Relaxed crystal structures

UPd2Al3 (P6/mmm), relaxed in PBE:
{"group": "P6/mmm", "cell": {"a": 5.381, "c": 4.239}, "sites": [["U", "1a", 0, 0, 0], ["Pd", "2c", "1/3", "2/3", 0], ["Al", "3g", 0.5, 0, 0.5]]}

U2Ag9Al8 (R-3m), relaxed in PBE:
{"group": "R-3m", "cell": {"a": 9.538, "c": 13.399}, "sites": [["U", "6c", 0, 0, 0.3427], ["Al", "6c", 0, 0, 0.1021], ["Ag", "9d", 0.5, 0, 0.5], ["Al", "18f", 0.3008, 0, 0], ["Ag", "18h", 0.498, 0.502, 0.1483]]}
